Relaxed point defects in LaLu3S6 (P21/m)

Each is one defect in a periodic cell, named by the atoms that it adds and removes. Nearby atoms may have rearranged, and its site needn't be the most stable one. Unless it was free, the lattice is the bulk crystal's, which may come from another functional.

P in place of one S atom (La6Lu18PS35, charge +1), loosely relaxed in r2SCAN:
60
Lattice="-10.9679 0 0.0028 3.6573 0 -10.5925 0 -11.8366 0" pbc="T T T"
Lu 0.109 -10.806 -10.583
Lu 0.104 -6.878 -10.577
Lu -3.709 -8.786 -10.39
S 2.16 -8.878 -10.201
S 2.177 -4.932 -10.233
S 2.264 -0.911 -10.238
S -2.461 -2.927 -9.398
S -2.427 -10.827 -9.332
S -2.439 -6.782 -9.311
La -7.447 -6.893 -8.554
La -7.443 -2.947 -8.573
La -7.477 -10.819 -8.479
S -5.184 -0.914 -8.227
S -5.188 -8.854 -8.085
S -5.186 -4.906 -8.147
S 0.576 -2.984 -7.965
S 0.593 -10.857 -7.936
S 0.585 -6.948 -7.93
Lu -3.663 -2.937 -7.073
Lu -3.66 -10.836 -7.01
Lu -3.672 -6.867 -6.997
S -7.917 -4.98 -6.274
Lu 0.357 -4.956 -6.264
S -7.914 -1.039 -6.291
Lu 0.365 -1.015 -6.265
Lu 0.383 -8.908 -6.215
S -7.902 -8.915 -6.138
S -2.27 -8.851 -5.87
S -2.272 -4.903 -5.878
S -2.278 -0.98 -5.891
S -5.08 -10.832 -4.677
S -5.095 -6.899 -4.664
S -5.055 -2.947 -4.73
Lu -7.721 -6.82 -4.464
Lu -7.717 -11.017 -4.421
S 0.576 -10.902 -4.384
Lu -7.693 -3.021 -4.4
S 0.597 -3.001 -4.391
S 0.618 -6.94 -4.33
Lu -3.686 -8.861 -3.538
Lu -3.681 -4.902 -3.538
Lu -3.678 -0.98 -3.549
S -7.835 -4.986 -2.678
S -7.812 -1.12 -2.708
S -2.182 -10.831 -2.458
S -2.148 -2.946 -2.456
S -2.183 -6.871 -2.448
S -8.112 -9.553 -2.21
La 0.166 -1.017 -2.175
La 0 -8.844 -2.103
La 0.164 -4.937 -2.094
S -4.896 -8.819 -1.191
S -4.846 -4.897 -1.176
S -4.817 -0.95 -1.178
P -9.236 -10.699 -0.734
S -9.445 -6.89 -0.405
S -9.468 -2.945 -0.421
Lu -7.445 -4.88 0
Lu -3.519 -2.938 -0.014
Lu -7.352 -0.95 -0.047

P in place of one S atom (La6Lu18PS35, charge +3), loosely relaxed in r2SCAN:
60
Lattice="-10.9679 0 0.0028 3.6573 0 -10.5925 0 -11.8366 0" pbc="T T T"
Lu 0.169 -10.87 -10.583
Lu 0.137 -6.88 -10.585
Lu -3.798 -4.899 -10.565
Lu 0.142 -2.984 -10.584
Lu -3.556 -8.797 -10.428
Lu -3.563 -1.049 -10.421
S 2.273 -8.959 -10.242
S 2.206 -4.933 -10.239
S 2.273 -0.917 -10.24
S -2.366 -10.846 -9.278
S -2.42 -6.805 -9.291
S -2.405 -3.03 -9.293
La -7.419 -6.914 -8.584
La -7.422 -2.959 -8.578
La -7.494 -10.853 -8.417
S -5.175 -8.941 -8.211
S -5.177 -0.923 -8.21
S -5.202 -4.928 -8.146
S 0.625 -6.913 -7.959
S 0.627 -2.958 -7.951
S 0.615 -10.868 -7.937
Lu -3.646 -10.852 -6.999
Lu -3.707 -6.89 -6.996
Lu -3.697 -2.968 -7.014
Lu 0.341 -8.878 -6.285
Lu 0.343 -4.942 -6.272
Lu 0.35 -1.004 -6.254
S -7.914 -8.846 -6.213
S -7.923 -4.938 -6.232
S -7.907 -1.019 -6.206
S -2.292 -8.857 -5.854
S -2.298 -4.93 -5.865
S -2.288 -1.01 -5.856
S -5.106 -10.855 -4.679
S -5.13 -6.92 -4.672
S -5.115 -2.945 -4.685
Lu -7.726 -10.846 -4.53
S 0.573 -10.848 -4.406
S 0.585 -6.913 -4.359
Lu -7.753 -6.816 -4.421
Lu -7.731 -3.056 -4.43
S 0.603 -2.962 -4.347
Lu -3.733 -8.867 -3.546
Lu -3.72 -4.933 -3.536
Lu -3.724 -1 -3.544
S -7.83 -4.931 -2.656
S -2.198 -10.853 -2.48
S -7.984 -9.142 -2.455
S -2.19 -6.896 -2.454
S -2.183 -2.972 -2.455
S -7.988 -0.694 -2.441
La -0.04 -8.827 -2.22
La -0.034 -1.033 -2.215
La 0.171 -4.935 -2.078
P -8.744 -10.833 -1.404
S -4.833 -8.873 -1.15
S -4.854 -4.929 -1.159
S -4.841 -1.008 -1.16
S -9.431 -6.959 -0.436
S -9.43 -2.894 -0.434

P in place of one S atom (La6Lu18PS35, charge +2, atomic moments summing to 0.5 μB), loosely relaxed in r2SCAN:
60
Lattice="-10.9679 0 0.0028 3.6573 0 -10.5925 0 -11.8366 0" pbc="T T T"
Lu 0.156 -10.83 -10.58
Lu 0.138 -6.874 -10.584
Lu -3.798 -4.915 -10.582
Lu -3.622 -1.013 -10.555
Lu -3.595 -8.781 -10.4
S 2.237 -8.917 -10.221
S 2.189 -4.932 -10.236
S 2.283 -0.902 -10.243
S -2.439 -2.986 -9.358
S -2.387 -10.845 -9.317
S -2.406 -6.786 -9.296
La -7.42 -6.895 -8.559
La -7.432 -2.95 -8.569
La -7.503 -10.845 -8.413
S -5.17 -8.9 -8.159
S -5.175 -0.908 -8.231
S -5.182 -4.918 -8.143
S 0.594 -2.959 -7.972
S 0.593 -10.85 -7.933
S 0.615 -6.939 -7.948
Lu -3.639 -10.84 -7.016
Lu -3.659 -6.88 -6.994
Lu -3.671 -2.942 -7.044
S -7.924 -4.926 -6.255
Lu 0.348 -4.94 -6.299
S -7.921 -1.032 -6.255
Lu 0.348 -1.005 -6.273
S -7.902 -8.894 -6.155
Lu 0.377 -8.888 -6.24
S -2.269 -8.855 -5.857
S -2.281 -4.908 -5.868
S -2.284 -0.991 -5.867
S -5.105 -10.841 -4.695
S -5.114 -6.917 -4.678
S -5.099 -2.937 -4.721
Lu -7.74 -6.782 -4.482
Lu -7.736 -10.974 -4.439
S 0.567 -10.878 -4.387
S 0.599 -6.914 -4.352
S 0.578 -2.988 -4.387
Lu -7.731 -2.986 -4.349
Lu -3.721 -0.982 -3.553
Lu -3.717 -8.879 -3.548
Lu -3.73 -4.907 -3.54
S -7.839 -4.97 -2.665
S -7.877 -1.003 -2.62
S -2.191 -10.845 -2.473
S -2.201 -6.877 -2.463
S -2.181 -2.959 -2.462
S -8.068 -9.362 -2.3
La -0.047 -8.824 -2.19
La 0.061 -1.047 -2.214
La 0.16 -4.933 -2.09
S -4.854 -8.84 -1.168
S -4.853 -4.916 -1.166
S -4.818 -0.97 -1.163
P -9.055 -10.723 -0.985
S -9.444 -6.928 -0.421
S -9.459 -2.923 -0.42
Lu -3.516 -2.958 -0.011
